Relaxed structures from a DFT study of SiHF2 adsorbed on Rh(111)

They can include metastable forms and reference structures, such as a clean host or a free molecule. Learned potentials proposed many of the starting structures, and made any amorphous part.

A slab (F2HRh64Si), relaxed in rev-vdW-DF2 with the first 32 atoms held:
68
Lattice="10.7803 0 0 -5.3901 9.336 0 0 0 22.5" pbc="T T F"
Rh 0 1.556 6
Rh 2.695 1.556 6
Rh 5.39 1.556 6
Rh 8.085 1.556 6
Rh -1.347 3.89 6
Rh 1.347 3.89 6
Rh 4.043 3.89 6
Rh 6.738 3.89 6
Rh -2.695 6.224 6
Rh 0 6.224 6
Rh 2.695 6.224 6
Rh 5.39 6.224 6
Rh -4.043 8.558 6
Rh -1.348 8.558 6
Rh 1.348 8.558 6
Rh 4.043 8.558 6
Rh 1.347 0.778 8.2
Rh 4.043 0.778 8.2
Rh 6.738 0.778 8.2
Rh 9.433 0.778 8.2
Rh 0 3.112 8.2
Rh 2.695 3.112 8.2
Rh 5.39 3.112 8.2
Rh 8.085 3.112 8.2
Rh -1.347 5.446 8.2
Rh 1.347 5.446 8.2
Rh 4.043 5.446 8.2
Rh 6.738 5.446 8.2
Rh -2.695 7.78 8.2
Rh 0 7.78 8.2
Rh 2.695 7.78 8.2
Rh 5.39 7.78 8.2
Rh 2.689 0.004 10.365
Rh 5.389 0.005 10.369
Rh 8.08 0.005 10.367
Rh 10.77 0.005 10.365
Rh 1.335 2.336 10.369
Rh 4.041 2.336 10.366
Rh 6.733 2.335 10.369
Rh 9.425 2.335 10.365
Rh -0.011 4.666 10.369
Rh 2.688 4.671 10.366
Rh 5.388 4.667 10.37
Rh 8.078 4.665 10.369
Rh -1.354 7.005 10.365
Rh 1.342 7.013 10.374
Rh 4.034 7.009 10.369
Rh 6.731 7.004 10.365
Rh -0.008 1.56 12.534
Rh 2.685 1.559 12.531
Rh 5.366 1.565 12.533
Rh -1.357 3.894 12.534
Rh 1.339 3.894 12.532
Rh 4.029 3.896 12.531
Rh 6.725 3.9 12.539
Rh -2.704 6.23 12.53
Rh -0.011 6.224 12.531
Rh 2.687 6.223 12.531
Rh 5.381 6.23 12.532
Rh -4.051 8.562 12.529
Rh -1.362 8.559 12.53
Rh 1.335 8.553 12.545
Rh 4.041 8.558 12.534
Rh 8.074 1.558 12.605
Si 7.74 1.363 14.876
F 1.716 9.26 15.302
F 6.692 2.438 15.479
H 8.97 1.503 15.71

A slab (F2HRh64Si), relaxed in rev-vdW-DF2 with the first 32 atoms held:
68
Lattice="10.7803 0 0 -5.3901 9.336 0 0 0 22.5" pbc="T T F"
Rh 0 1.556 6
Rh 2.695 1.556 6
Rh 5.39 1.556 6
Rh 8.085 1.556 6
Rh -1.347 3.89 6
Rh 1.347 3.89 6
Rh 4.043 3.89 6
Rh 6.738 3.89 6
Rh -2.695 6.224 6
Rh 0 6.224 6
Rh 2.695 6.224 6
Rh 5.39 6.224 6
Rh -4.043 8.558 6
Rh -1.348 8.558 6
Rh 1.348 8.558 6
Rh 4.043 8.558 6
Rh 1.347 0.778 8.2
Rh 4.043 0.778 8.2
Rh 6.738 0.778 8.2
Rh 9.433 0.778 8.2
Rh 0 3.112 8.2
Rh 2.695 3.112 8.2
Rh 5.39 3.112 8.2
Rh 8.085 3.112 8.2
Rh -1.347 5.446 8.2
Rh 1.347 5.446 8.2
Rh 4.043 5.446 8.2
Rh 6.738 5.446 8.2
Rh -2.695 7.78 8.2
Rh 0 7.78 8.2
Rh 2.695 7.78 8.2
Rh 5.39 7.78 8.2
Rh -0.004 0.01 10.369
Rh 2.687 0.01 10.369
Rh 5.384 0.004 10.366
Rh 8.079 0.004 10.365
Rh -1.349 2.34 10.366
Rh 1.342 2.341 10.366
Rh 4.033 2.342 10.367
Rh 6.731 2.339 10.366
Rh -2.697 4.672 10.368
Rh -0.004 4.671 10.37
Rh 2.686 4.671 10.367
Rh 5.379 4.671 10.371
Rh -1.347 7.001 10.374
Rh 1.342 7 10.37
Rh 4.034 7.002 10.367
Rh 6.732 7.007 10.366
Rh -0.009 1.562 12.534
Rh 2.687 1.562 12.534
Rh 5.383 1.562 12.53
Rh 8.075 1.56 12.53
Rh -1.366 3.893 12.534
Rh 4.039 3.895 12.538
Rh 6.731 3.895 12.532
Rh -2.71 6.231 12.532
Rh -0.017 6.239 12.547
Rh 2.697 6.239 12.531
Rh 5.385 6.232 12.531
Rh -4.051 8.564 12.532
Rh -1.357 8.569 12.532
Rh 1.34 8.57 12.53
Rh 4.035 8.565 12.531
Rh 1.34 3.899 12.607
Si 1.266 4.297 14.874
F 0.321 5.563 15.278
F 2.706 4.679 15.505
H 0.761 3.163 15.705

A slab (F2HRh64Si), relaxed in rev-vdW-DF2 with the first 32 atoms held:
68
Lattice="10.7803 0 0 -5.3901 9.336 0 0 0 22.5" pbc="T T F"
Rh 0 1.556 6
Rh 2.695 1.556 6
Rh 5.39 1.556 6
Rh 8.085 1.556 6
Rh -1.347 3.89 6
Rh 1.347 3.89 6
Rh 4.043 3.89 6
Rh 6.738 3.89 6
Rh -2.695 6.224 6
Rh 0 6.224 6
Rh 2.695 6.224 6
Rh 5.39 6.224 6
Rh -4.043 8.558 6
Rh -1.348 8.558 6
Rh 1.348 8.558 6
Rh 4.043 8.558 6
Rh 1.347 0.778 8.2
Rh 4.043 0.778 8.2
Rh 6.738 0.778 8.2
Rh 9.433 0.778 8.2
Rh 0 3.112 8.2
Rh 2.695 3.112 8.2
Rh 5.39 3.112 8.2
Rh 8.085 3.112 8.2
Rh -1.347 5.446 8.2
Rh 1.347 5.446 8.2
Rh 4.043 5.446 8.2
Rh 6.738 5.446 8.2
Rh -2.695 7.78 8.2
Rh 0 7.78 8.2
Rh 2.695 7.78 8.2
Rh 5.39 7.78 8.2
Rh 2.693 -0.001 10.37
Rh 10.773 0.003 10.366
Rh -1.353 2.345 10.374
Rh 1.339 2.341 10.369
Rh 4.036 2.336 10.365
Rh 6.731 2.337 10.365
Rh -2.696 4.673 10.37
Rh -0.005 4.673 10.367
Rh 2.685 4.673 10.365
Rh 5.384 4.672 10.365
Rh -4.044 7.004 10.367
Rh -1.352 7.003 10.369
Rh 1.34 7.003 10.365
Rh 4.03 7.004 10.369
Rh -0.007 9.333 10.369
Rh 2.684 9.334 10.369
Rh -0.008 1.555 12.531
Rh 2.686 1.562 12.532
Rh 5.381 1.562 12.53
Rh 8.075 1.556 12.531
Rh -1.36 3.885 12.544
Rh 1.346 3.89 12.534
Rh 4.035 3.894 12.529
Rh 6.723 3.891 12.53
Rh -2.719 6.233 12.533
Rh 2.686 6.227 12.534
Rh 5.38 6.227 12.531
Rh -4.056 8.564 12.531
Rh -1.36 8.568 12.539
Rh 1.338 8.562 12.534
Rh 4.034 8.562 12.532
Rh -0.012 6.226 12.606
Si -0.343 6.024 14.876
F -0.955 4.576 15.302
F -1.408 7.083 15.48
H 0.883 6.184 15.711

A slab (F2HRh64Si), relaxed in rev-vdW-DF2 with the first 32 atoms held:
68
Lattice="10.7803 0 0 -5.3901 9.336 0 0 0 22.5" pbc="T T F"
Rh 0 1.556 6
Rh 2.695 1.556 6
Rh 5.39 1.556 6
Rh 8.085 1.556 6
Rh -1.347 3.89 6
Rh 1.347 3.89 6
Rh 4.043 3.89 6
Rh 6.738 3.89 6
Rh -2.695 6.224 6
Rh 0 6.224 6
Rh 2.695 6.224 6
Rh 5.39 6.224 6
Rh -4.043 8.558 6
Rh -1.348 8.558 6
Rh 1.348 8.558 6
Rh 4.043 8.558 6
Rh 1.347 0.778 8.2
Rh 4.043 0.778 8.2
Rh 6.738 0.778 8.2
Rh 9.433 0.778 8.2
Rh 0 3.112 8.2
Rh 2.695 3.112 8.2
Rh 5.39 3.112 8.2
Rh 8.085 3.112 8.2
Rh -1.347 5.446 8.2
Rh 1.347 5.446 8.2
Rh 4.043 5.446 8.2
Rh 6.738 5.446 8.2
Rh -2.695 7.78 8.2
Rh 0 7.78 8.2
Rh 2.695 7.78 8.2
Rh 5.39 7.78 8.2
Rh 0 0.001 10.369
Rh 2.691 0.002 10.367
Rh 5.383 0.002 10.366
Rh 8.072 0.001 10.372
Rh 1.346 2.333 10.37
Rh 4.038 2.332 10.367
Rh 6.729 2.333 10.369
Rh 9.427 2.336 10.367
Rh -2.7 4.678 10.374
Rh -0.008 4.675 10.368
Rh 2.689 4.67 10.366
Rh 5.385 4.671 10.365
Rh -4.043 7.006 10.368
Rh -1.352 7.008 10.368
Rh 1.338 7.007 10.365
Rh 4.037 7.006 10.366
Rh -0.01 1.561 12.533
Rh 2.685 1.562 12.535
Rh 5.381 1.562 12.535
Rh 8.079 1.561 12.532
Rh -1.354 3.889 12.532
Rh 1.34 3.894 12.532
Rh 4.034 3.895 12.53
Rh 6.729 3.891 12.532
Rh -2.706 6.222 12.544
Rh -0.001 6.218 12.532
Rh 2.689 6.227 12.528
Rh 5.379 6.226 12.53
Rh -4.057 8.565 12.533
Rh 1.345 8.563 12.539
Rh 4.036 8.561 12.532
Rh -1.356 8.559 12.604
Si -1.314 8.315 14.893
F -2.098 6.985 15.397
F 0.185 8.139 15.481
H 3.479 0.103 15.674

A slab (F2HRh64Si), relaxed in rev-vdW-DF2 with the first 32 atoms held:
68
Lattice="10.7803 0 0 -5.3901 9.336 0 0 0 22.5" pbc="T T F"
Rh 0 1.556 6
Rh 2.695 1.556 6
Rh 5.39 1.556 6
Rh 8.085 1.556 6
Rh -1.347 3.89 6
Rh 1.347 3.89 6
Rh 4.043 3.89 6
Rh 6.738 3.89 6
Rh -2.695 6.224 6
Rh 0 6.224 6
Rh 2.695 6.224 6
Rh 5.39 6.224 6
Rh -4.043 8.558 6
Rh -1.348 8.558 6
Rh 1.348 8.558 6
Rh 4.043 8.558 6
Rh 1.347 0.778 8.2
Rh 4.043 0.778 8.2
Rh 6.738 0.778 8.2
Rh 9.433 0.778 8.2
Rh 0 3.112 8.2
Rh 2.695 3.112 8.2
Rh 5.39 3.112 8.2
Rh 8.085 3.112 8.2
Rh -1.347 5.446 8.2
Rh 1.347 5.446 8.2
Rh 4.043 5.446 8.2
Rh 6.738 5.446 8.2
Rh -2.695 7.78 8.2
Rh 0 7.78 8.2
Rh 2.695 7.78 8.2
Rh 5.39 7.78 8.2
Rh 2.689 0.004 10.365
Rh 5.384 0.004 10.365
Rh 8.082 0.01 10.369
Rh 10.773 0.01 10.369
Rh 1.338 2.341 10.365
Rh 4.037 2.339 10.365
Rh 6.736 2.342 10.369
Rh 9.428 2.34 10.365
Rh -2.698 4.671 10.369
Rh -0.007 4.67 10.367
Rh 2.685 4.672 10.369
Rh 5.389 4.67 10.37
Rh -1.352 7 10.37
Rh 1.336 7.001 10.374
Rh 4.036 7.007 10.366
Rh 6.735 7.002 10.366
Rh -0.007 1.562 12.534
Rh 2.687 1.561 12.529
Rh 5.381 1.561 12.53
Rh 8.077 1.562 12.534
Rh 1.347 3.892 12.534
Rh 4.033 3.895 12.532
Rh 6.722 3.896 12.539
Rh -2.715 6.241 12.534
Rh -0.002 6.237 12.544
Rh 2.692 6.231 12.531
Rh 5.378 6.232 12.531
Rh -4.05 8.565 12.531
Rh -1.356 8.57 12.53
Rh 1.342 8.567 12.531
Rh 4.035 8.564 12.532
Rh -1.355 3.899 12.606
Si -1.347 4.294 14.875
F -0.395 5.546 15.299
F 7.984 4.695 15.476
H -0.877 3.152 15.714
